Relaxed structures from a DFT study of an adlayer of CH3C on Mo(111)

They can include metastable forms and reference structures, such as a clean host or a free molecule. Learned potentials proposed many of the starting structures, and made any amorphous part.

A slab (C16H24Mo84), relaxed in rev-vdW-DF2 with the first 42 atoms held:
124
Lattice="11.7814 0 0 -5.8907 10.203 0 0 0 27.5" pbc="T T F"
Mo 9.257 0.486 6
Mo 1.683 1.943 6
Mo 5.891 3.401 6
Mo -1.683 4.859 6
Mo 2.525 6.316 6
Mo 6.732 7.774 6
Mo -0.841 9.231 6
Mo 6.732 0.972 6.909
Mo -0.841 2.429 6.909
Mo 3.366 3.887 6.909
Mo 7.574 5.344 6.909
Mo 0 6.802 6.909
Mo 4.208 8.26 6.909
Mo -3.366 9.717 6.909
Mo 0 0 7.818
Mo 4.208 1.458 7.818
Mo 8.415 2.915 7.818
Mo 0.842 4.373 7.818
Mo 5.049 5.83 7.818
Mo -2.525 7.288 7.818
Mo 1.683 8.745 7.818
Mo 9.257 0.486 8.727
Mo 1.683 1.943 8.727
Mo 5.891 3.401 8.727
Mo -1.683 4.859 8.727
Mo 2.525 6.316 8.727
Mo 6.732 7.774 8.727
Mo -0.841 9.231 8.727
Mo 6.732 0.972 9.636
Mo -0.841 2.429 9.636
Mo 3.366 3.887 9.636
Mo 7.574 5.344 9.636
Mo 0 6.802 9.636
Mo 4.208 8.26 9.636
Mo -3.366 9.717 9.636
Mo 0 0 10.545
Mo 4.208 1.458 10.545
Mo 8.415 2.915 10.545
Mo 0.842 4.373 10.545
Mo 5.049 5.83 10.545
Mo -2.525 7.288 10.545
Mo 1.683 8.745 10.545
Mo 5.904 3.401 11.445
Mo 6.74 7.777 11.45
Mo 9.249 0.489 11.467
Mo 1.685 1.944 11.454
Mo -1.677 4.866 11.462
Mo 2.525 6.325 11.454
Mo -0.834 9.22 11.464
Mo 6.733 0.955 12.378
Mo -0.841 2.439 12.386
Mo 3.362 3.882 12.363
Mo 7.576 5.332 12.354
Mo -0.012 6.793 12.364
Mo 4.2 8.271 12.367
Mo -3.356 9.712 12.373
Mo 0.025 0.042 13.284
Mo 4.245 1.463 13.284
Mo 8.443 2.959 13.313
Mo 0.873 4.403 13.296
Mo 5.048 5.853 13.259
Mo -2.526 7.289 13.327
Mo 1.673 8.725 13.36
Mo 1.675 1.911 14.25
Mo 5.874 3.337 14.227
Mo 2.49 6.282 14.242
Mo 6.696 7.744 14.239
Mo 9.22 0.49 14.289
Mo -1.686 4.836 14.292
Mo -0.867 9.154 14.295
Mo 6.795 1.008 15.011
Mo -0.75 2.51 15.03
Mo 3.454 3.897 15.021
Mo 4.283 8.352 14.989
Mo -3.317 9.796 15.023
Mo 7.481 5.348 15.052
Mo -0.009 6.721 15.169
Mo 4.949 5.764 15.845
Mo 5.842 10.156 15.832
Mo 4.166 1.356 15.865
Mo 8.401 2.912 15.918
Mo -2.702 7.182 15.866
Mo 1.629 8.634 15.854
Mo 0.97 4.302 15.987
C 9.918 1.264 16.302
C 2.384 2.652 16.343
C 6.313 4.076 16.293
C -2.617 5.068 16.307
C 3.236 7.116 16.284
C -4.431 8.569 16.303
C -0.154 9.958 16.298
C 0.313 5.965 17.021
C 6.337 3.349 17.618
C 3.381 6.498 17.65
C -0.82 9.924 17.649
H 4.087 0.335 17.716
C 9.953 0.596 17.658
H 7.06 2.466 17.669
C 1.732 2.622 17.702
C -2.368 4.478 17.672
H 4.194 5.665 17.74
C -4.407 7.974 17.698
H 4.817 9.938 17.747
H 5.358 2.87 17.84
H 0.807 3.32 17.807
H 9.212 3.361 17.797
H 8.995 0.101 17.914
H 1.302 1.633 17.949
H -1.302 4.536 17.938
H -3.587 7.201 17.878
H -1.168 8.916 17.936
H 2.484 5.951 17.975
H 6.447 7.428 17.953
H 3.686 7.228 18.421
H 5.704 0.134 18.456
H 10.23 1.294 18.471
H 2.406 2.94 18.519
H 6.597 4.011 18.464
H 8.794 4.954 18.453
C 0.14 6.396 18.458
H -4.217 8.749 18.463
H -0.908 6.674 18.684
H 0.741 7.295 18.688
H 0.43 5.62 19.194

A slab (C16H24Mo84), relaxed in rev-vdW-DF2 with the first 42 atoms held:
124
Lattice="11.7814 0 0 -5.8907 10.203 0 0 0 27.5" pbc="T T F"
Mo 9.257 0.486 6
Mo 1.683 1.943 6
Mo 5.891 3.401 6
Mo -1.683 4.859 6
Mo 2.525 6.316 6
Mo 6.732 7.774 6
Mo -0.841 9.231 6
Mo 6.732 0.972 6.909
Mo -0.841 2.429 6.909
Mo 3.366 3.887 6.909
Mo 7.574 5.344 6.909
Mo 0 6.802 6.909
Mo 4.208 8.26 6.909
Mo -3.366 9.717 6.909
Mo 0 0 7.818
Mo 4.208 1.458 7.818
Mo 8.415 2.915 7.818
Mo 0.842 4.373 7.818
Mo 5.049 5.83 7.818
Mo -2.525 7.288 7.818
Mo 1.683 8.745 7.818
Mo 9.257 0.486 8.727
Mo 1.683 1.943 8.727
Mo 5.891 3.401 8.727
Mo -1.683 4.859 8.727
Mo 2.525 6.316 8.727
Mo 6.732 7.774 8.727
Mo -0.841 9.231 8.727
Mo 6.732 0.972 9.636
Mo -0.841 2.429 9.636
Mo 3.366 3.887 9.636
Mo 7.574 5.344 9.636
Mo 0 6.802 9.636
Mo 4.208 8.26 9.636
Mo -3.366 9.717 9.636
Mo 0 0 10.545
Mo 4.208 1.458 10.545
Mo 8.415 2.915 10.545
Mo 0.842 4.373 10.545
Mo 5.049 5.83 10.545
Mo -2.525 7.288 10.545
Mo 1.683 8.745 10.545
Mo 5.907 3.402 11.447
Mo 9.251 0.488 11.47
Mo 1.683 1.943 11.452
Mo -1.681 4.863 11.453
Mo 2.526 6.326 11.454
Mo 6.735 7.776 11.456
Mo -0.835 9.222 11.461
Mo 3.371 3.886 12.349
Mo 6.739 0.958 12.38
Mo -0.841 2.433 12.388
Mo 7.578 5.332 12.363
Mo -0.008 6.79 12.356
Mo 4.198 8.267 12.38
Mo -3.357 9.709 12.37
Mo 0.017 0.035 13.293
Mo 4.245 1.467 13.272
Mo 8.44 2.951 13.319
Mo 0.879 4.396 13.298
Mo 5.051 5.842 13.278
Mo -2.529 7.288 13.326
Mo 1.677 8.73 13.361
Mo 1.681 1.897 14.223
Mo 5.876 3.334 14.244
Mo 2.491 6.3 14.212
Mo 6.69 7.748 14.248
Mo -0.853 9.172 14.25
Mo 9.225 0.482 14.306
Mo -1.694 4.841 14.271
Mo 6.794 0.997 15.023
Mo -0.721 2.535 15.036
Mo 3.408 3.89 15.004
Mo 4.255 8.333 15.028
Mo -3.312 9.791 15.02
Mo 7.501 5.369 15.066
Mo -0.038 6.708 15.167
Mo 4.953 5.741 15.843
Mo 5.848 10.151 15.836
Mo 4.147 1.383 15.861
Mo 8.428 2.922 15.914
Mo 0.959 4.291 15.91
Mo -2.647 7.212 15.881
Mo 1.547 8.577 15.896
C 9.941 1.276 16.293
C 6.367 4.077 16.292
C -2.578 5.077 16.287
C 3.187 7.056 16.269
C -4.411 8.552 16.303
C -0.197 9.985 16.295
C 2.404 2.651 16.366
C 0.105 6.81 17.07
C 6.416 3.365 17.622
C 3.232 6.331 17.583
C -0.925 9.96 17.608
H 4.016 0.435 17.672
C 9.977 0.611 17.651
H 7.144 2.478 17.664
C 1.67 2.591 17.682
H 0.711 3.234 17.741
C -2.255 4.537 17.658
H 4.058 5.515 17.681
C -4.404 7.951 17.695
H 4.828 9.94 17.737
H 9.377 3.421 17.803
H 2.318 5.737 17.768
H -1.36 8.972 17.838
H 9.015 0.127 17.907
H 1.285 1.577 17.909
H 5.449 2.879 17.871
H -1.182 4.667 17.887
H -3.588 7.176 17.875
H 6.443 7.406 17.932
H -2.867 5.008 18.45
H 3.427 6.993 18.447
H 5.583 0.104 18.457
H 10.269 1.304 18.463
H 2.293 2.94 18.527
H 6.698 4.032 18.457
H -4.222 8.72 18.468
C 0.089 6.906 18.565
H 0.133 7.949 18.923
H 0.944 6.39 19.037
H -0.823 6.46 19.003

A slab (C16H24Mo84), relaxed in rev-vdW-DF2 with the first 42 atoms held:
124
Lattice="11.7814 0 0 -5.8907 10.203 0 0 0 27.5" pbc="T T F"
Mo 9.257 0.486 6
Mo 1.683 1.943 6
Mo 5.891 3.401 6
Mo -1.683 4.859 6
Mo 2.525 6.316 6
Mo 6.732 7.774 6
Mo -0.841 9.231 6
Mo 6.732 0.972 6.909
Mo -0.841 2.429 6.909
Mo 3.366 3.887 6.909
Mo 7.574 5.344 6.909
Mo 0 6.802 6.909
Mo 4.208 8.26 6.909
Mo -3.366 9.717 6.909
Mo 0 0 7.818
Mo 4.208 1.458 7.818
Mo 8.415 2.915 7.818
Mo 0.842 4.373 7.818
Mo 5.049 5.83 7.818
Mo -2.525 7.288 7.818
Mo 1.683 8.745 7.818
Mo 9.257 0.486 8.727
Mo 1.683 1.943 8.727
Mo 5.891 3.401 8.727
Mo -1.683 4.859 8.727
Mo 2.525 6.316 8.727
Mo 6.732 7.774 8.727
Mo -0.841 9.231 8.727
Mo 6.732 0.972 9.636
Mo -0.841 2.429 9.636
Mo 3.366 3.887 9.636
Mo 7.574 5.344 9.636
Mo 0 6.802 9.636
Mo 4.208 8.26 9.636
Mo -3.366 9.717 9.636
Mo 0 0 10.545
Mo 4.208 1.458 10.545
Mo 8.415 2.915 10.545
Mo 0.842 4.373 10.545
Mo 5.049 5.83 10.545
Mo -2.525 7.288 10.545
Mo 1.683 8.745 10.545
Mo 9.247 0.482 11.461
Mo 1.677 1.956 11.458
Mo 5.892 3.411 11.461
Mo -1.699 4.863 11.454
Mo 2.528 6.316 11.463
Mo 6.726 7.767 11.467
Mo -0.848 9.229 11.452
Mo 6.731 0.967 12.357
Mo -0.844 2.419 12.378
Mo 3.37 3.898 12.376
Mo 7.589 5.335 12.377
Mo 0.01 6.785 12.386
Mo 4.213 8.229 12.377
Mo -3.382 9.713 12.356
Mo 4.196 1.481 13.279
Mo 8.373 2.924 13.323
Mo 0.801 4.38 13.297
Mo -2.557 7.309 13.29
Mo 1.629 8.723 13.299
Mo 5.842 10.2 13.282
Mo 5.088 5.824 13.353
Mo 9.28 0.434 14.222
Mo 1.727 1.955 14.245
Mo 5.935 3.437 14.236
Mo -1.648 4.821 14.24
Mo -0.813 9.228 14.23
Mo 2.558 6.305 14.283
Mo 6.77 7.716 14.27
Mo 6.678 0.952 15.013
Mo -0.957 2.394 15.027
Mo 3.297 3.924 15.024
Mo 4.114 8.261 15.026
Mo -3.472 9.813 14.987
Mo -0.141 6.761 15.072
Mo 7.752 5.32 15.279
Mo 4.274 1.449 15.818
Mo -5.833 10.198 15.837
Mo 8.418 2.707 15.896
Mo 0.898 4.305 15.858
Mo -2.467 7.458 15.876
Mo 1.724 8.69 15.874
Mo 5.266 5.777 15.958
C 0.699 2.112 16.294
C 4.892 3.54 16.292
C -1.771 5.552 16.306
C 1.544 6.489 16.281
C 5.741 8.012 16.293
C -1.863 9.53 16.322
C 8.225 0.525 16.375
C 6.975 5.416 17.101
C 1.337 2.437 17.624
C 5.298 2.921 17.602
H -0.663 4.168 17.642
C 2.11 6.825 17.637
C 6.33 8.436 17.609
C 8.864 0.942 17.678
H 5.144 1.776 17.682
H 9.267 2.024 17.714
H 1.755 3.507 17.7
C -1.405 5.001 17.674
H 2.466 7.92 17.738
C -1.459 9.005 17.684
H -5.129 9.55 17.675
H 2.237 1.821 17.823
H 6.383 3.018 17.791
H -4.502 7.92 17.838
H -1.59 7.878 17.822
H 9.776 0.359 17.912
H 3.037 6.26 17.865
H -0.386 9.167 17.903
H -2.276 4.561 18.189
H -0.983 5.779 18.34
H 8.159 0.873 18.527
H 0.636 2.338 18.474
H 4.737 3.32 18.467
H 1.383 6.695 18.46
H 5.634 8.316 18.461
H -2.068 9.453 18.491
C 7.092 5.481 18.596
H 8.004 6.007 18.934
H 7.133 4.474 19.05
H 6.231 5.992 19.07

A slab (C16H24Mo84), relaxed in rev-vdW-DF2 with the first 42 atoms held:
124
Lattice="11.7814 0 0 -5.8907 10.203 0 0 0 27.5" pbc="T T F"
Mo 9.257 0.486 6
Mo 1.683 1.943 6
Mo 5.891 3.401 6
Mo -1.683 4.859 6
Mo 2.525 6.316 6
Mo 6.732 7.774 6
Mo -0.841 9.231 6
Mo 6.732 0.972 6.909
Mo -0.841 2.429 6.909
Mo 3.366 3.887 6.909
Mo 7.574 5.344 6.909
Mo 0 6.802 6.909
Mo 4.208 8.26 6.909
Mo -3.366 9.717 6.909
Mo 0 0 7.818
Mo 4.208 1.458 7.818
Mo 8.415 2.915 7.818
Mo 0.842 4.373 7.818
Mo 5.049 5.83 7.818
Mo -2.525 7.288 7.818
Mo 1.683 8.745 7.818
Mo 9.257 0.486 8.727
Mo 1.683 1.943 8.727
Mo 5.891 3.401 8.727
Mo -1.683 4.859 8.727
Mo 2.525 6.316 8.727
Mo 6.732 7.774 8.727
Mo -0.841 9.231 8.727
Mo 6.732 0.972 9.636
Mo -0.841 2.429 9.636
Mo 3.366 3.887 9.636
Mo 7.574 5.344 9.636
Mo 0 6.802 9.636
Mo 4.208 8.26 9.636
Mo -3.366 9.717 9.636
Mo 0 0 10.545
Mo 4.208 1.458 10.545
Mo 8.415 2.915 10.545
Mo 0.842 4.373 10.545
Mo 5.049 5.83 10.545
Mo -2.525 7.288 10.545
Mo 1.683 8.745 10.545
Mo 9.249 0.477 11.464
Mo 1.68 1.953 11.452
Mo 5.906 3.401 11.451
Mo -1.679 4.865 11.452
Mo 2.528 6.321 11.466
Mo 6.73 7.774 11.454
Mo -0.831 9.226 11.466
Mo 6.741 0.956 12.376
Mo -0.841 2.428 12.368
Mo 3.374 3.891 12.362
Mo 7.576 5.334 12.384
Mo -0.009 6.787 12.375
Mo 4.195 8.255 12.375
Mo -3.358 9.716 12.361
Mo 0.007 0.034 13.28
Mo 4.248 1.478 13.274
Mo 8.435 2.935 13.297
Mo 0.86 4.412 13.315
Mo 5.077 5.835 13.295
Mo -2.517 7.322 13.286
Mo 1.667 8.704 13.362
Mo 1.675 1.909 14.212
Mo -1.709 4.808 14.236
Mo 2.482 6.308 14.246
Mo 6.684 7.749 14.238
Mo 9.218 0.447 14.269
Mo 5.888 3.351 14.266
Mo -0.847 9.154 14.265
Mo 6.806 0.992 15.024
Mo -0.769 2.494 15.012
Mo 3.413 3.91 15.013
Mo 4.266 8.315 15.021
Mo -3.349 9.851 14.996
Mo 7.665 5.411 15.069
Mo -0.128 6.678 15.27
Mo 5.037 5.722 15.831
Mo 5.821 10.178 15.838
Mo 4.167 1.408 15.855
Mo 8.398 2.832 15.868
Mo 0.93 4.223 15.888
Mo -2.708 7.37 15.871
Mo 1.556 8.544 15.963
C 9.925 1.246 16.305
C 6.542 4.111 16.284
C -2.035 5.451 16.3
C 3.256 7.017 16.286
C -4.459 8.636 16.316
C -0.207 10.025 16.309
C 2.425 2.643 16.366
C 0.444 7.208 17.101
C 6.563 3.409 17.621
H 9.656 3.656 17.619
C 3.316 6.288 17.598
C -0.945 9.986 17.613
H 3.991 0.45 17.662
C 9.948 0.561 17.652
C 1.66 2.538 17.66
H 7.285 2.511 17.687
H 0.668 3.128 17.695
C -1.998 4.771 17.658
H 4.14 5.473 17.681
C -4.439 7.985 17.683
H 4.805 9.893 17.733
H 2.402 5.698 17.794
H -3.632 7.182 17.815
H -1.368 8.991 17.841
H 8.985 0.067 17.889
H 1.318 1.505 17.868
H 5.591 2.936 17.864
H 6.408 7.443 17.92
H -1.023 4.899 18.161
H -2.777 5.154 18.343
H 5.548 0.13 18.473
H 10.223 1.246 18.476
H 2.246 2.909 18.522
H 6.858 4.073 18.454
H 3.52 6.949 18.461
H -4.226 8.716 18.485
C 0.293 7.17 18.593
H -0.749 6.983 18.915
H 0.902 6.37 19.053
H 0.618 8.112 19.077

A slab (C20H30Mo84), relaxed in rev-vdW-DF2 with the first 42 atoms held:
134
Lattice="11.7814 0 0 -5.8907 10.203 0 0 0 27.5" pbc="T T F"
Mo 9.257 0.486 6
Mo 1.683 1.943 6
Mo 5.891 3.401 6
Mo -1.683 4.859 6
Mo 2.525 6.316 6
Mo 6.732 7.774 6
Mo -0.841 9.231 6
Mo 6.732 0.972 6.909
Mo -0.841 2.429 6.909
Mo 3.366 3.887 6.909
Mo 7.574 5.344 6.909
Mo 0 6.802 6.909
Mo 4.208 8.26 6.909
Mo -3.366 9.717 6.909
Mo 0 0 7.818
Mo 4.208 1.458 7.818
Mo 8.415 2.915 7.818
Mo 0.842 4.373 7.818
Mo 5.049 5.83 7.818
Mo -2.525 7.288 7.818
Mo 1.683 8.745 7.818
Mo 9.257 0.486 8.727
Mo 1.683 1.943 8.727
Mo 5.891 3.401 8.727
Mo -1.683 4.859 8.727
Mo 2.525 6.316 8.727
Mo 6.732 7.774 8.727
Mo -0.841 9.231 8.727
Mo 6.732 0.972 9.636
Mo -0.841 2.429 9.636
Mo 3.366 3.887 9.636
Mo 7.574 5.344 9.636
Mo 0 6.802 9.636
Mo 4.208 8.26 9.636
Mo -3.366 9.717 9.636
Mo 0 0 10.545
Mo 4.208 1.458 10.545
Mo 8.415 2.915 10.545
Mo 0.842 4.373 10.545
Mo 5.049 5.83 10.545
Mo -2.525 7.288 10.545
Mo 1.683 8.745 10.545
Mo 5.899 3.397 11.437
Mo 6.737 7.767 11.445
Mo 9.261 0.485 11.453
Mo 1.679 1.967 11.459
Mo -1.685 4.87 11.458
Mo 2.515 6.31 11.468
Mo -0.848 9.223 11.459
Mo 6.722 0.95 12.35
Mo 7.581 5.335 12.345
Mo -0.854 2.446 12.355
Mo 3.378 3.895 12.362
Mo -0.007 6.793 12.396
Mo 4.216 8.251 12.356
Mo -3.371 9.704 12.354
Mo 0.012 0.058 13.238
Mo 4.16 1.486 13.272
Mo 8.421 2.886 13.338
Mo 0.801 4.407 13.331
Mo 5.068 5.808 13.283
Mo -2.507 7.291 13.345
Mo 1.701 8.73 13.287
Mo 9.272 0.433 14.213
Mo 5.917 3.377 14.21
Mo 6.745 7.714 14.208
Mo 1.651 1.974 14.254
Mo -1.727 4.884 14.277
Mo 2.525 6.325 14.3
Mo -0.839 9.188 14.295
Mo 6.652 0.918 14.95
Mo 4.375 8.303 14.978
Mo -3.424 9.793 14.989
Mo -0.882 2.385 15.118
Mo 3.299 3.906 15.068
Mo 7.585 5.245 15.13
Mo 0.077 6.935 15.255
Mo 4.264 1.446 15.835
Mo 8.424 2.725 15.832
Mo 0.685 4.395 15.898
Mo 5.09 5.656 15.875
Mo -5.887 10.198 15.933
Mo -2.722 7.306 15.963
Mo 1.922 8.661 16.033
C 5.05 3.483 16.235
C 8.15 0.587 16.34
C -1.201 5.597 16.258
C 3.459 7.005 16.337
C -4.563 8.527 16.282
C -1.799 9.483 16.267
C 2.081 3.032 16.499
C -0.751 1.571 16.999
C 7.479 5.5 17.026
C 0.802 7.475 17.139
C 5.503 2.886 17.538
H 5.451 1.733 17.585
C -1.217 4.89 17.576
C 6.553 8.573 17.634
C 8.37 0.094 17.745
H 3.212 1.54 17.75
C 2.316 2.219 17.739
H 6.587 3.06 17.709
H -2.053 4.172 17.652
C 3.569 6.368 17.702
C -1.742 9.044 17.701
H 5.655 9.31 17.72
H -0.288 4.247 17.773
H 4.464 5.662 17.843
H 2.712 5.723 17.942
H 6.064 7.621 17.885
H -1.999 7.945 17.895
H 2.367 9.151 17.89
H 1.477 1.537 17.951
H 9.388 0.254 18.106
H -0.729 9.151 18.116
H -2.463 9.598 18.328
H 4.932 3.24 18.417
H 7.638 0.507 18.464
C -0.887 1.856 18.474
C 7.457 5.503 18.523
H -1.234 5.559 18.451
H 3.72 7.116 18.502
H -4.556 8.877 18.459
H 2.47 2.882 18.613
C 0.679 7.181 18.606
H 9.908 2.266 18.761
H -0.151 2.611 18.803
H 6.635 4.887 18.932
H 1.024 6.163 18.858
H 8.393 5.105 18.953
H 7.333 6.511 18.954
H -0.356 7.236 18.978
H 11.071 0.967 19.11
H 1.274 7.877 19.229

A slab (C20H30Mo84), relaxed in rev-vdW-DF2 with the first 42 atoms held:
134
Lattice="11.7814 0 0 -5.8907 10.203 0 0 0 27.5" pbc="T T F"
Mo 9.257 0.486 6
Mo 1.683 1.943 6
Mo 5.891 3.401 6
Mo -1.683 4.859 6
Mo 2.525 6.316 6
Mo 6.732 7.774 6
Mo -0.841 9.231 6
Mo 6.732 0.972 6.909
Mo -0.841 2.429 6.909
Mo 3.366 3.887 6.909
Mo 7.574 5.344 6.909
Mo 0 6.802 6.909
Mo 4.208 8.26 6.909
Mo -3.366 9.717 6.909
Mo 0 0 7.818
Mo 4.208 1.458 7.818
Mo 8.415 2.915 7.818
Mo 0.842 4.373 7.818
Mo 5.049 5.83 7.818
Mo -2.525 7.288 7.818
Mo 1.683 8.745 7.818
Mo 9.257 0.486 8.727
Mo 1.683 1.943 8.727
Mo 5.891 3.401 8.727
Mo -1.683 4.859 8.727
Mo 2.525 6.316 8.727
Mo 6.732 7.774 8.727
Mo -0.841 9.231 8.727
Mo 6.732 0.972 9.636
Mo -0.841 2.429 9.636
Mo 3.366 3.887 9.636
Mo 7.574 5.344 9.636
Mo 0 6.802 9.636
Mo 4.208 8.26 9.636
Mo -3.366 9.717 9.636
Mo 0 0 10.545
Mo 4.208 1.458 10.545
Mo 8.415 2.915 10.545
Mo 0.842 4.373 10.545
Mo 5.049 5.83 10.545
Mo -2.525 7.288 10.545
Mo 1.683 8.745 10.545
Mo -1.681 4.862 11.441
Mo 9.252 0.477 11.455
Mo 1.675 1.952 11.459
Mo 5.893 3.406 11.45
Mo 2.524 6.314 11.453
Mo 6.742 7.766 11.461
Mo -0.855 9.237 11.461
Mo 6.714 0.981 12.339
Mo -0.841 2.419 12.352
Mo 3.379 3.895 12.405
Mo 7.6 5.33 12.352
Mo -0.026 6.799 12.364
Mo 4.208 8.227 12.389
Mo -3.393 9.719 12.364
Mo 4.142 1.486 13.282
Mo 8.446 2.898 13.326
Mo 0.823 4.368 13.306
Mo 5.111 5.825 13.291
Mo -2.484 7.302 13.328
Mo 1.645 8.758 13.264
Mo 5.821 10.181 13.269
Mo 9.276 0.437 14.201
Mo 5.935 3.445 14.245
Mo -1.645 4.825 14.216
Mo 2.396 6.323 14.176
Mo 1.664 1.949 14.278
Mo 6.774 7.685 14.267
Mo -0.854 9.281 14.274
Mo 6.664 1.012 14.945
Mo -3.542 9.749 14.966
Mo 3.406 4.114 15.134
Mo 4.084 8.075 15.062
Mo -0.887 2.306 15.153
Mo 7.822 5.308 15.174
Mo 0.065 6.893 15.229
Mo 4.154 1.507 15.848
Mo 8.426 2.779 15.84
Mo 0.724 4.294 15.845
Mo -2.352 7.324 15.89
Mo 1.708 8.909 15.946
Mo 5.806 10.05 15.926
Mo 5.472 5.741 16.017
C 3.44 6.124 16.08
C 2.23 2.796 16.261
C 5.124 3.515 16.256
C -1.148 5.448 16.252
C 5.833 7.947 16.296
C -1.951 9.512 16.281
C 8.146 0.707 16.391
C -0.604 1.484 17.017
C 0.828 7.491 17.038
C 7.43 5.357 17.089
C 5.525 2.861 17.55
H 5.39 1.717 17.579
C 2.404 2.141 17.609
C -1.132 4.771 17.586
C 3.551 6.092 17.585
C 6.345 8.388 17.643
C 8.43 0.101 17.736
H 3.252 1.392 17.724
H 6.618 2.941 17.729
H -1.971 4.063 17.716
C -1.731 9.08 17.71
H -5.202 9.524 17.722
H -0.206 4.119 17.76
H 2.416 9.148 17.783
H 1.535 1.519 17.857
H 4.634 5.848 17.913
H -4.452 7.947 17.872
H -1.862 7.965 17.912
H 9.475 0.211 18.038
H 2.974 5.288 18.074
H 3.353 7.053 18.08
H -0.702 9.279 18.055
H 2.601 2.88 18.408
H 4.982 3.243 18.434
H -1.112 5.465 18.44
H -2.464 9.556 18.387
H 7.756 0.469 18.533
C -0.719 1.758 18.496
C 0.769 7.144 18.497
H 5.646 8.199 18.48
C 7.537 5.374 18.584
H 1.088 6.109 18.709
H 10.071 2.16 18.774
H 0.009 2.51 18.851
H -0.253 7.231 18.907
H 7.065 4.483 19.037
H 8.578 5.398 18.953
H 7.02 6.24 19.034
H 11.228 0.856 19.119
H 1.403 7.803 19.123

A slab (C20H30Mo84), relaxed in rev-vdW-DF2 with the first 42 atoms held:
134
Lattice="11.7814 0 0 -5.8907 10.203 0 0 0 27.5" pbc="T T F"
Mo 9.257 0.486 6
Mo 1.683 1.943 6
Mo 5.891 3.401 6
Mo -1.683 4.859 6
Mo 2.525 6.316 6
Mo 6.732 7.774 6
Mo -0.841 9.231 6
Mo 6.732 0.972 6.909
Mo -0.841 2.429 6.909
Mo 3.366 3.887 6.909
Mo 7.574 5.344 6.909
Mo 0 6.802 6.909
Mo 4.208 8.26 6.909
Mo -3.366 9.717 6.909
Mo 0 0 7.818
Mo 4.208 1.458 7.818
Mo 8.415 2.915 7.818
Mo 0.842 4.373 7.818
Mo 5.049 5.83 7.818
Mo -2.525 7.288 7.818
Mo 1.683 8.745 7.818
Mo 9.257 0.486 8.727
Mo 1.683 1.943 8.727
Mo 5.891 3.401 8.727
Mo -1.683 4.859 8.727
Mo 2.525 6.316 8.727
Mo 6.732 7.774 8.727
Mo -0.841 9.231 8.727
Mo 6.732 0.972 9.636
Mo -0.841 2.429 9.636
Mo 3.366 3.887 9.636
Mo 7.574 5.344 9.636
Mo 0 6.802 9.636
Mo 4.208 8.26 9.636
Mo -3.366 9.717 9.636
Mo 0 0 10.545
Mo 4.208 1.458 10.545
Mo 8.415 2.915 10.545
Mo 0.842 4.373 10.545
Mo 5.049 5.83 10.545
Mo -2.525 7.288 10.545
Mo 1.683 8.745 10.545
Mo 5.899 3.397 11.437
Mo 6.736 7.767 11.445
Mo 9.261 0.484 11.454
Mo 1.678 1.968 11.459
Mo -1.686 4.87 11.458
Mo 2.514 6.309 11.468
Mo -0.849 9.223 11.459
Mo 6.721 0.95 12.35
Mo 7.58 5.336 12.346
Mo -0.855 2.446 12.354
Mo 3.379 3.895 12.362
Mo -0.008 6.793 12.396
Mo 4.216 8.251 12.356
Mo -3.372 9.704 12.354
Mo 0.011 0.059 13.239
Mo 4.159 1.486 13.272
Mo 8.42 2.886 13.338
Mo 0.8 4.408 13.331
Mo 5.067 5.807 13.283
Mo -2.508 7.292 13.345
Mo 1.7 8.73 13.288
Mo 9.272 0.432 14.213
Mo 5.917 3.378 14.21
Mo 6.744 7.715 14.209
Mo 1.65 1.975 14.253
Mo -1.73 4.885 14.276
Mo 2.525 6.325 14.3
Mo -0.84 9.188 14.294
Mo 6.651 0.918 14.95
Mo 4.374 8.302 14.978
Mo -3.426 9.795 14.989
Mo -0.883 2.387 15.117
Mo 3.294 3.904 15.071
Mo 7.584 5.245 15.13
Mo 0.073 6.935 15.255
Mo 4.266 1.444 15.834
Mo 8.423 2.723 15.831
Mo 0.679 4.4 15.9
Mo 5.091 5.656 15.878
Mo -5.888 10.201 15.933
Mo -2.726 7.31 15.962
Mo 1.918 8.659 16.032
C 5.046 3.481 16.235
C 8.151 0.584 16.338
C -1.21 5.601 16.258
C 3.458 7.003 16.337
C -4.566 8.529 16.283
C -1.801 9.484 16.268
C 2.077 3.046 16.509
C -0.754 1.574 16.998
C 7.46 5.5 17.026
C 0.8 7.471 17.139
C 5.502 2.884 17.537
H 5.449 1.732 17.585
C -1.229 4.896 17.577
C 6.551 8.577 17.635
C 8.373 0.091 17.743
C 2.311 2.231 17.747
H 6.585 3.058 17.707
H -2.065 4.178 17.652
C 3.568 6.367 17.702
C -1.743 9.044 17.701
H 5.656 9.316 17.723
H 3.211 1.558 17.756
H -0.3 4.254 17.776
H 4.464 5.662 17.844
H 2.711 5.721 17.941
H 6.059 7.626 17.886
H -2.002 7.945 17.896
H 2.367 9.148 17.89
H 1.475 1.544 17.955
H 9.393 0.249 18.101
H -0.729 9.149 18.115
H -2.462 9.6 18.329
H 4.932 3.237 18.417
H 7.644 0.506 18.464
C -0.892 1.861 18.473
C 7.439 5.502 18.523
H -1.249 5.566 18.45
H 3.717 7.116 18.502
H -4.557 8.877 18.459
H 2.459 2.892 18.624
C 0.677 7.176 18.605
H 9.901 2.268 18.758
H -0.158 2.618 18.802
H 6.616 4.887 18.933
H 1.017 6.157 18.857
H 8.375 5.102 18.952
H 7.317 6.51 18.956
H -0.357 7.239 18.98
H 11.068 0.972 19.11
H 1.278 7.868 19.229
